Relaxed crystal structures

Sr3Sn2S7 (Pbam), relaxed in r2SCAN+rVV10:
{"group": "Pbam", "cell": {"a": 11.458, "b": 12.76, "c": 3.986}, "sites": [["Sr", "2a", 0, 0, 0], ["Sr", "4g", 0.1157, 0.3485, 0], ["Sn", "4h", 0.2165, 0.6042, 0.5], ["S", "2d", 0, 0.5, 0.5], ["S", "4g", 0.148, 0.7029, 0], ["S", "4h", 0.0831, 0.1757, 0.5], ["S", "4h", 0.2034, 0.9306, 0.5]]}

Tl4SnS3 (P4/ncc), relaxed in r2SCAN+rVV10:
{"group": "P4/ncc", "origin": 2, "cell": {"a": 7.972, "c": 13.669}, "sites": [["Tl", "16g", 0.4052, 0.8981, 0.3981], ["Sn", "4c", 0.25, 0.25, 0.26], ["S", "4c", 0.25, 0.25, 0.0766], ["S", "8f", 1.0826, -0.0826, 0.25]]}

Tl4SnS3 (P21/c), relaxed in r2SCAN+rVV10:
{"group": "P2_1/c", "cell": {"a": 8.25, "b": 8.232, "c": 13.052, "beta": 89.19}, "sites": [["Tl", "4e", 0.405, 0.9011, 0.3909], ["Tl", "4e", 0.6175, 0.4038, 0.4031], ["Tl", "4e", 0.0733, 0.6241, 0.4058], ["Tl", "4e", 0.8882, 0.0747, 0.397], ["Sn", "4e", 0.2457, 0.262, 0.2715], ["S", "4e", 0.2715, 0.2338, 0.0767], ["S", "4e", 0.3841, 0.5472, 0.2623], ["S", "4e", 0.9493, 0.3797, 0.2599]]}

Tl2Sn2S3 (C2/c), relaxed in r2SCAN+rVV10:
{"group": "C2/c", "cell": {"a": 14.217, "b": 7.951, "c": 7.043, "beta": 106.02}, "sites": [["Tl", "8f", 0.1181, 0.6061, 0.015], ["Sn", "8f", 0.1202, 0.131, -0.0431], ["S", "4e", 0, 0.0877, 0.25], ["S", "8f", 0.2262, 0.9186, 0.1874]]}

Tl2Sn2S3 (I213), relaxed in r2SCAN+rVV10:
{"group": "I2_13", "cell": {"a": 9.527}, "sites": [["Tl", "8a", 0.0374, 0.0374, 0.0374], ["Sn", "8a", 0.2653, 0.2653, 0.2653], ["S", "12b", 0.3117, 0, 0.25]]}

Tl4SnS3 (Cc), relaxed in r2SCAN+rVV10:
{"group": "Cc", "cell": {"a": 11.637, "b": 11.657, "c": 13.082, "beta": 90.6}, "sites": [["Tl", "4a", 0, 0.0944, 0], ["Tl", "4a", 0.0164, 0.4008, 0.2932], ["Tl", "4a", 0.0283, 0.3961, 0.0008], ["Tl", "4a", 0.0438, 0.0973, 0.3022], ["Tl", "4a", 0.1649, 0.2348, 0.8005], ["Tl", "4a", 0.1712, 0.256, 0.5102], ["Tl", "4a", 0.3607, 0.2381, 0.2976], ["Tl", "4a", 0.3685, 0.2711, 0.9916], ["Sn", "4a", 0.276, 0.0101, 0.1286], ["Sn", "4a", 0.279, 0.4971, 0.6698], ["S", "4a", 0.184, 0.2157, 0.1389], ["S", "4a", 0.251, 0.4996, 0.9761], ["S", "4a", 0.2735, 0.0145, 0.8225], ["S", "4a", 0.3521, 0.2847, 0.6608], ["S", "4a", 0.4866, 0.4137, 0.1547], ["S", "4a", 0.4879, 0.0842, 0.143]]}

Tl2SnS3 (Pnma), relaxed in r2SCAN+rVV10:
{"group": "Pnma", "cell": {"a": 12.238, "b": 3.814, "c": 14.291}, "sites": [["Tl", "4c", 0.1201, 0.25, 0.5663], ["Tl", "4c", 0.5229, 0.25, 0.6066], ["Sn", "4c", 0.2351, 0.25, 0.2581], ["S", "4c", 0.1776, 0.25, 0.1005], ["S", "4c", 0.4278, 0.25, 0.2356], ["S", "4c", 0.3246, 0.25, 0.8537]]}

K2SnS3 (Pnma), relaxed in r2SCAN+rVV10:
{"group": "Pnma", "cell": {"a": 12.433, "b": 3.976, "c": 13.632}, "sites": [["K", "4c", 0.1539, 0.25, 0.4766], ["K", "4c", 0.5187, 0.25, 0.6614], ["Sn", "4c", 0.255, 0.25, 0.1875], ["S", "4c", 0.1436, 0.25, 0.0506], ["S", "4c", 0.4389, 0.25, 0.1528], ["S", "4c", 0.2865, 0.25, 0.794]]}

Tl2SnS3 (Pnma), relaxed in r2SCAN+rVV10:
{"group": "Pnma", "cell": {"a": 11.679, "b": 3.801, "c": 14.104}, "sites": [["Tl", "4c", 0.1187, 0.25, 0.084], ["Tl", "4c", 0.286, 0.25, 0.3441], ["Sn", "4c", 0.0542, 0.25, 0.611], ["S", "4c", 0.0278, 0.25, 0.29], ["S", "4c", 0.2455, 0.25, 0.6876], ["S", "4c", 0.3735, 0.25, 0.9944]]}

Tl2SnS2 (P-3m1), relaxed in PBEsol:
{"group": "P-3m1", "cell": {"a": 4.062, "c": 9.393}, "sites": [["Tl", "2d", "1/3", "2/3", 0.3542], ["Sn", "1a", 0, 0, 0], ["S", "2d", "1/3", "2/3", 0.8269]]}

Tl2SnS2 (P-3m1), relaxed in r2SCAN+rVV10:
{"group": "P-3m1", "cell": {"a": 4.082, "c": 9.536}, "sites": [["Tl", "2d", "1/3", "2/3", 0.3522], ["Sn", "1a", 0, 0, 0], ["S", "2d", "1/3", "2/3", 0.828]]}

Tl2SnS2 (Fddd), relaxed in PBEsol:
{"group": "Fddd", "origin": 2, "cell": {"a": 7.952, "b": 11.29, "c": 24.793}, "sites": [["Tl", "32h", 0.6396, 0.362, 0.0404], ["Sn", "16e", 0.8839, 0.125, 0.125], ["S", "16g", 0.125, 0.125, 0.0536], ["S", "16g", 0.125, 0.125, 0.8832]]}

Hg2SnS4 (P-42m), relaxed in r2SCAN+rVV10:
{"group": "P-42m", "cell": {"a": 5.774, "c": 5.38}, "sites": [["Sn", "1a", 0, 0, 0], ["Hg", "2f", 0.5, 0, 0.5], ["S", "4n", 0.26, 0.26, 0.2145]]}

Tl4SnS4 (C2/m), relaxed in r2SCAN+rVV10:
{"group": "C2/m", "cell": {"a": 13.893, "b": 3.865, "c": 10.471, "beta": 123.21}, "sites": [["Sn", "2a", 0, 0, 0], ["Tl", "4i", 0.814, 0, 0.2395], ["Tl", "4i", 0.582, 0, 0.3952], ["S", "4i", 0.5995, 0, 0.9435], ["S", "4i", 0.1682, 0, 0.2774]]}

Tl4SnS4 (P2/m), relaxed in r2SCAN+rVV10:
{"group": "P2/m", "cell": {"a": 8.357, "b": 3.781, "c": 7.949, "beta": 90.86}, "sites": [["Sn", "1a", 0, 0, 0], ["S", "2m", 0.2867, 0, 0.1016], ["S", "2n", 0.9314, 0.5, 0.2173], ["Tl", "2n", 0.2482, 0.5, 0.3668], ["Tl", "2m", 0.6339, 0, 0.2435]]}

Tl4SnS3 (Cm), relaxed in r2SCAN+rVV10:
{"group": "Cm", "cell": {"a": 13.198, "b": 3.923, "c": 10.235, "beta": 116.81}, "sites": [["Sn", "2a", 0, 0, 0], ["Tl", "2a", 0.8013, 0, 0.1799], ["Tl", "2a", 0.2506, 0, 0.8367], ["Tl", "2a", 0.5693, 0, 0.371], ["Tl", "2a", 0.3928, 0, 0.5711], ["S", "2a", 0.57, 0, 0.8957], ["S", "2a", 0.1725, 0, 0.251], ["S", "2a", 0.7639, 0, 0.6379]]}

Tl4SnS3 (P21/c), relaxed in r2SCAN+rVV10:
{"group": "P2_1/c", "cell": {"a": 8.269, "b": 8.329, "c": 12.791, "beta": 90.24}, "sites": [["Tl", "4e", 0.4233, 0.8695, 0.4057], ["Sn", "4e", 0.6446, 0.4697, 0.384], ["Tl", "4e", 0.0775, 0.6344, 0.3981], ["Tl", "4e", 0.8712, 0.0834, 0.3874], ["Tl", "4e", 0.2559, 0.2684, 0.3175], ["S", "4e", 0.2475, 0.2459, 0.0647], ["S", "4e", 0.4374, 0.5914, 0.2542], ["S", "4e", 0.8895, 0.4181, 0.2582]]}

Tl4SnS3 (Pna21), relaxed in r2SCAN+rVV10:
{"group": "Pna2_1", "cell": {"a": 12.695, "b": 8.353, "c": 8.307}, "sites": [["Tl", "4a", 0.1546, 0.4247, 0.8695], ["Sn", "4a", 0.1313, 0.6467, 0.4609], ["Tl", "4a", 0.1535, 0.0767, 0.6387], ["Tl", "4a", 0.1382, 0.8714, 0.0753], ["Tl", "4a", 0.066, 0.2492, 0.2713], ["S", "4a", 0.8097, 0.2467, 0.2341], ["S", "4a", 0.0011, 0.4464, 0.5898], ["S", "4a", 0.0033, 0.8843, 0.4148]]}

Tl4SnS3 (P21/c), relaxed in r2SCAN+rVV10:
{"group": "P2_1/c", "cell": {"a": 8.081, "b": 8.112, "c": 14.686, "beta": 106.19}, "sites": [["Tl", "4e", 0.0653, 0.0298, 0.1163], ["Tl", "4e", 0.2599, 0.0733, 0.6473], ["Tl", "4e", 0.4337, 0.6695, 0.605], ["Tl", "4e", 0.3274, 0.712, 0.3413], ["Sn", "4e", 0.1279, 0.1297, 0.3797], ["S", "4e", 0.1497, 0.6444, 0.9693], ["S", "4e", 0.319, 0.1891, 1.008], ["S", "4e", 0.3517, 0.0548, 0.2926]]}
